Relaxed structures: Fm-3m LiBr(100) on P42/nmc Zn3P2(001)

4 cells of LiBr(100) on 1 of Zn3P2(001), with [01-1] along [100]; the film is strained by +3.9% and +3.9% in the plane and −2.2% along its normal. The learned potential PET-MAD placed the film on the substrate, for up to three pairs of terminations. DFT then relaxed up to 6 Å on each side of the interface, with the rest of the substrate held and the rest of the film rigid, and the same atoms of each slab alone.

The interface (28 Br, 28 Li, 32 P and 48 Zn atoms), relaxed in r2SCAN+rVV10:
136
Lattice="7.9961 0 0 0 7.9961 0 0 0 56" pbc="T T F"
P 7.993 0.004 7.28
P 7.992 4 7.415
Zn 7.965 1.978 8.409
Zn 7.981 6.024 8.41
Zn 1.621 0.005 9.054
Zn 6.363 0.002 9.061
Zn 1.565 3.997 9.258
Zn 6.416 4 9.262
P 2.014 1.952 10.308
P 5.978 1.953 10.314
P 2.012 6.046 10.303
P 5.979 6.045 10.313
Zn 3.992 2.251 11.538
Zn 3.991 5.737 11.53
Zn 0.001 2.228 11.609
Zn 0.004 5.765 11.607
Zn 1.975 7.991 11.975
Zn 6.022 7.989 11.977
P 3.998 0 13.077
P 3.998 3.998 13.092
P 0 0 13.168
P 0 3.998 13.183
Zn 2.025 3.998 14.3
Zn 5.971 3.998 14.3
Zn 3.998 1.739 14.649
Zn 3.998 6.257 14.649
Zn 0 1.738 14.75
Zn 0 6.259 14.75
P 2.03 2.03 15.956
P 5.967 2.03 15.956
P 2.03 5.967 15.956
P 5.967 5.967 15.956
Zn 1.738 0 17.163
Zn 6.259 0 17.163
Zn 1.739 3.998 17.264
Zn 6.257 3.998 17.264
Zn 3.998 2.025 17.613
Zn 3.998 5.971 17.613
P 0 0 18.745
P 3.998 0 18.73
P 0 3.998 18.836
P 3.998 3.998 18.821
Zn 0 1.973 19.953
Zn 0 6.023 19.953
Zn 2.259 0 20.302
Zn 5.737 0 20.302
Zn 2.261 3.998 20.403
Zn 5.736 3.998 20.403
P 1.969 1.969 21.61
P 6.028 1.969 21.61
P 1.969 6.028 21.61
P 6.028 6.028 21.61
Zn 3.998 2.261 22.816
Zn 3.998 5.736 22.816
Zn 0 2.259 22.917
Zn 0 5.737 22.917
Zn 1.973 0 23.266
Zn 6.023 0 23.266
P 3.998 0 24.383
P 4.001 3.998 24.404
P 0.003 0 24.469
P 7.993 3.998 24.46
Zn 2.01 3.999 25.545
Zn 5.987 3.999 25.564
Zn 4.017 1.761 25.999
Zn 4.017 6.236 26
Zn 0.001 1.741 26.052
Zn 0.001 6.255 26.053
P 1.978 2.038 27.277
P 6.035 2.038 27.277
P 1.978 5.957 27.278
P 6.035 5.957 27.278
Zn 2.516 -0.001 28.214
Zn 5.55 -0.001 28.22
Zn 2.47 3.997 28.409
Zn 5.61 3.997 28.411
P 4.072 7.994 30.043
P 4.095 3.996 30.168
Zn 3.177 1.99 30.461
Zn 3.177 6.002 30.46
Li 4.466 7.992 32.612
Br 1.776 1.983 32.654
Li 4.462 3.995 32.69
Br 1.777 6.003 32.654
Br 6.128 1.989 32.807
Br 6.129 5.999 32.807
Li 0.011 3.993 32.883
Li 0.005 7.991 32.887
Br 4.008 3.993 35.343
Br 4.011 7.991 35.337
Li 2.091 1.991 35.379
Li 6.067 1.988 35.395
Li 2.091 6 35.379
Li 6.069 6.005 35.395
Br 0.067 3.993 35.46
Br 0.068 7.991 35.467
Br 2.047 1.995 38.058
Br 6.045 1.995 38.058
Li 0.048 3.994 38.058
Li 4.046 3.994 38.058
Br 2.047 5.993 38.058
Br 6.045 5.993 38.058
Li 0.048 7.992 38.058
Li 4.046 7.992 38.058
Li 2.047 1.995 40.719
Li 6.045 1.995 40.719
Br 0.048 3.994 40.719
Br 4.046 3.994 40.719
Li 2.047 5.993 40.719
Li 6.045 5.993 40.719
Br 0.048 7.992 40.719
Br 4.046 7.992 40.719
Br 2.047 1.995 43.379
Br 6.045 1.995 43.379
Li 0.048 3.994 43.379
Li 4.046 3.994 43.379
Br 2.047 5.993 43.379
Br 6.045 5.993 43.379
Li 0.048 7.992 43.379
Li 4.046 7.992 43.379
Br 0.046 3.99 46
Br 4.044 3.99 46
Br 0.046 7.988 46
Br 4.044 7.988 46
Li 2.062 2.005 46.08
Li 6.06 2.005 46.08
Li 2.062 6.003 46.08
Li 6.06 6.003 46.08
Li 0.052 0 48.527
Li 4.05 0 48.527
Li 0.052 3.998 48.527
Li 4.05 3.998 48.527
Br 2.05 1.991 48.738
Br 6.048 1.991 48.738
Br 2.05 5.989 48.738
Br 6.048 5.989 48.738

The strained slab of Fm-3m LiBr(100) alone (28 Br and 28 Li atoms), relaxed in r2SCAN+rVV10:
56
Lattice="7.9961 0 0 0 7.9961 0 0 0 30.24" pbc="T T F"
Br 1.931 1.991 7.101
Br 5.922 1.981 7.104
Br 1.932 5.994 7.1
Br 5.921 5.987 7.103
Li 3.707 4.002 7.327
Li 7.729 3.982 7.324
Li 3.759 7.992 7.325
Li 7.72 7.991 7.327
Li 1.883 1.999 9.745
Li 1.888 6.003 9.746
Li 5.878 2.002 9.761
Br 3.922 3.989 9.839
Br 7.919 3.99 9.839
Li 5.88 5.995 9.757
Br 3.918 7.988 9.84
Br 7.923 7.987 9.84
Br 1.909 1.993 12.46
Br 5.907 1.993 12.46
Li 3.908 3.992 12.46
Li 7.906 3.992 12.46
Br 1.909 5.991 12.46
Br 5.907 5.991 12.46
Li 3.908 7.99 12.46
Li 7.906 7.99 12.46
Li 1.909 1.993 15.12
Li 5.907 1.993 15.12
Br 3.908 3.992 15.12
Br 7.906 3.992 15.12
Li 1.909 5.991 15.12
Li 5.907 5.991 15.12
Br 3.908 7.99 15.12
Br 7.906 7.99 15.12
Br 1.909 1.993 17.78
Br 5.907 1.993 17.78
Li 3.908 3.992 17.78
Li 7.906 3.992 17.78
Br 1.909 5.991 17.78
Br 5.907 5.991 17.78
Li 3.908 7.99 17.78
Li 7.906 7.99 17.78
Br 3.906 3.988 20.401
Br 7.904 3.988 20.401
Br 3.906 7.986 20.401
Br 7.904 7.986 20.401
Li 1.924 2.004 20.481
Li 5.922 2.004 20.481
Li 1.924 6.002 20.481
Li 5.922 6.002 20.481
Li 3.912 3.996 22.928
Li 7.91 3.996 22.928
Li 3.912 7.994 22.928
Li 7.91 7.994 22.928
Br 1.911 1.989 23.14
Br 5.909 1.989 23.14
Br 1.911 5.987 23.14
Br 5.909 5.987 23.14

The interface (28 Br, 28 Li, 32 P and 48 Zn atoms), relaxed in r2SCAN+rVV10:
136
Lattice="7.9961 0 0 0 7.9961 0 0 0 56" pbc="T T F"
Zn 3.955 2.055 7.043
Zn 3.955 5.951 7.049
P 4.019 0.007 7.687
P 3.979 4.002 7.958
Zn 2.386 0.01 9.382
Zn 5.632 7.995 9.392
Zn 2.355 3.998 9.688
Zn 5.621 3.991 9.674
P 1.954 1.931 10.568
P 6.042 1.932 10.567
P 1.967 6.073 10.559
P 6.049 6.056 10.557
Zn 3.997 2.2 11.803
Zn -0.001 2.267 11.836
Zn 0.009 5.717 11.821
Zn 4.007 5.79 11.796
Zn 1.973 7.982 12.273
Zn 6.023 7.983 12.272
P 3.998 0 13.34
P 0 0 13.431
P 0 3.998 13.446
P 3.998 3.998 13.355
Zn 2.025 3.998 14.564
Zn 5.971 3.998 14.564
Zn 3.998 1.739 14.912
Zn 3.998 6.257 14.912
Zn 0 1.738 15.013
Zn 0 6.259 15.013
P 2.03 2.03 16.22
P 5.967 2.03 16.22
P 2.03 5.967 16.22
P 5.967 5.967 16.22
Zn 1.738 0 17.426
Zn 6.259 0 17.426
Zn 1.739 3.998 17.527
Zn 6.257 3.998 17.527
Zn 3.998 2.025 17.876
Zn 3.998 5.971 17.876
P 0 0 19.008
P 3.998 0 18.994
P 0 3.998 19.099
P 3.998 3.998 19.084
Zn 0 1.973 20.217
Zn 0 6.023 20.217
Zn 2.259 0 20.566
Zn 5.737 0 20.566
Zn 2.261 3.998 20.666
Zn 5.736 3.998 20.666
P 1.969 1.969 21.873
P 6.028 1.969 21.873
P 1.969 6.028 21.873
P 6.028 6.028 21.873
Zn 3.998 2.261 23.079
Zn 3.998 5.736 23.079
Zn 0 2.259 23.18
Zn 0 5.737 23.18
Zn 1.973 0 23.529
Zn 6.023 0 23.529
P 3.998 0 24.647
P 3.999 3.998 24.653
P 7.991 3.998 24.736
P 0.001 0 24.757
Zn 2.022 3.997 25.809
Zn 5.969 3.997 25.83
Zn 3.995 1.716 26.264
Zn 7.974 1.793 26.328
Zn 7.973 6.203 26.327
Zn 3.994 6.279 26.263
P 2.048 2.041 27.547
P 5.923 2.041 27.546
P 2.048 5.956 27.547
P 5.922 5.955 27.546
Zn 1.499 0 28.471
Zn 6.416 0 28.478
Zn 1.552 3.998 28.676
Zn 6.347 3.998 28.681
P 7.917 0 30.28
P 7.893 3.998 30.408
Zn 0.821 1.993 30.693
Zn 0.821 6.004 30.694
Li 7.521 0 32.848
Br 2.215 1.988 32.888
Li 7.525 3.998 32.926
Br 2.215 6.008 32.889
Br 5.858 1.993 33.04
Br 5.858 6.003 33.04
Li 3.987 0 33.12
Li 3.98 3.998 33.116
Br 7.974 0 35.571
Li 1.891 1.995 35.613
Li 5.908 1.992 35.629
Br 7.978 3.998 35.578
Li 1.892 6.004 35.613
Li 5.908 6.009 35.629
Br 3.921 0 35.701
Br 3.922 3.998 35.694
Li 3.94 0 38.293
Li 7.938 0 38.293
Br 1.941 1.999 38.293
Br 5.939 1.999 38.293
Li 3.94 3.998 38.293
Li 7.938 3.998 38.293
Br 1.941 5.997 38.293
Br 5.939 5.997 38.293
Br 3.94 0 40.953
Br 7.938 0 40.953
Li 1.941 1.999 40.953
Li 5.939 1.999 40.953
Br 3.94 3.998 40.953
Br 7.938 3.998 40.953
Li 1.941 5.997 40.953
Li 5.939 5.997 40.953
Li 3.94 0 43.613
Li 7.938 0 43.613
Br 1.941 1.999 43.613
Br 5.939 1.999 43.613
Li 3.94 3.998 43.613
Li 7.938 3.998 43.613
Br 1.941 5.997 43.613
Br 5.939 5.997 43.613
Br 3.938 3.993 46.234
Br 7.936 3.993 46.234
Br 3.938 7.991 46.234
Br 7.936 7.991 46.234
Li 1.956 2.009 46.314
Li 5.954 2.009 46.314
Li 1.956 6.007 46.314
Li 5.954 6.007 46.314
Li 3.944 0.003 48.761
Li 7.942 0.003 48.761
Li 3.944 4.001 48.761
Li 7.942 4.001 48.761
Br 1.943 1.994 48.972
Br 5.941 1.994 48.972
Br 1.943 5.992 48.972
Br 5.941 5.992 48.972
